Relaxed structures from a DFT study of the reaction CC(O)CHC(C)O* → CHC(C)O* + CCO* on Rh(211) precovered with 5.6 O per nm²

They can include metastable forms and reference structures, such as a clean host or a free molecule. Learned potentials proposed many of the starting structures, and made any amorphous part.

A slab (O6Rh72), relaxed in rev-vdW-DF2 with the first 36 atoms held:
78
Lattice="10.4379 0 0 -2.0876 10.227 0 0 0 25" pbc="T T F"
Rh 9.394 0.852 6
Rh 7.307 2.557 6
Rh 5.219 4.261 6
Rh 3.131 5.966 6
Rh 1.044 7.67 6
Rh -1.044 9.375 6
Rh 3.479 0 6.778
Rh 1.392 1.704 6.778
Rh -0.696 3.409 6.778
Rh 7.654 5.114 6.778
Rh 5.567 6.818 6.778
Rh 3.479 8.523 6.778
Rh 5.915 0.852 7.556
Rh 3.827 2.557 7.556
Rh 1.74 4.261 7.556
Rh -0.348 5.966 7.556
Rh 8.002 7.67 7.556
Rh 5.915 9.375 7.556
Rh 0 0 8.334
Rh 8.35 1.704 8.334
Rh 6.263 3.409 8.334
Rh 4.175 5.114 8.334
Rh 2.088 6.818 8.334
Rh 0 8.523 8.334
Rh 2.436 0.852 9.112
Rh 0.348 2.557 9.112
Rh 8.698 4.261 9.112
Rh 6.611 5.966 9.112
Rh 4.523 7.67 9.112
Rh 2.436 9.375 9.112
Rh 6.959 0 9.89
Rh 4.871 1.704 9.89
Rh 2.783 3.409 9.89
Rh 0.696 5.114 9.89
Rh -1.392 6.818 9.89
Rh 6.959 8.523 9.89
Rh 9.385 0.849 10.626
Rh 7.297 2.556 10.64
Rh 3.118 5.958 10.648
Rh -1.057 9.359 10.628
Rh 5.197 4.258 10.678
Rh 1.019 7.664 10.678
Rh 1.386 1.693 11.402
Rh 9.731 3.397 11.397
Rh 7.642 5.094 11.409
Rh 3.482 8.512 11.377
Rh 1.364 10.196 11.427
Rh 5.535 6.797 11.452
Rh 3.844 2.549 12.149
Rh 5.931 0.845 12.182
Rh 1.746 4.246 12.191
Rh -0.342 5.943 12.17
Rh 7.988 7.651 12.186
Rh 5.935 9.374 12.163
Rh -0.011 0.057 12.935
Rh 8.354 1.707 12.996
Rh 6.266 3.41 13.039
Rh 2.056 6.85 12.997
Rh 4.142 5.12 13.127
Rh -0.077 8.538 13.064
Rh 2.431 0.831 13.73
Rh 0.329 2.512 13.673
Rh 8.67 4.169 13.733
Rh 6.606 5.916 13.698
Rh 2.454 9.408 13.718
Rh 4.613 7.672 13.856
Rh 7.024 0.12 14.475
Rh 4.96 1.647 14.461
Rh 2.831 3.251 14.636
Rh 0.883 5.037 14.603
Rh -1.35 6.681 14.597
O 2.769 7.749 14.642
Rh 7.2 8.573 14.596
O -1.264 8.593 14.815
O 2.853 5.137 14.861
O -0.933 4.939 15.344
O 3.227 1.534 15.436
O 5.456 8.726 15.413
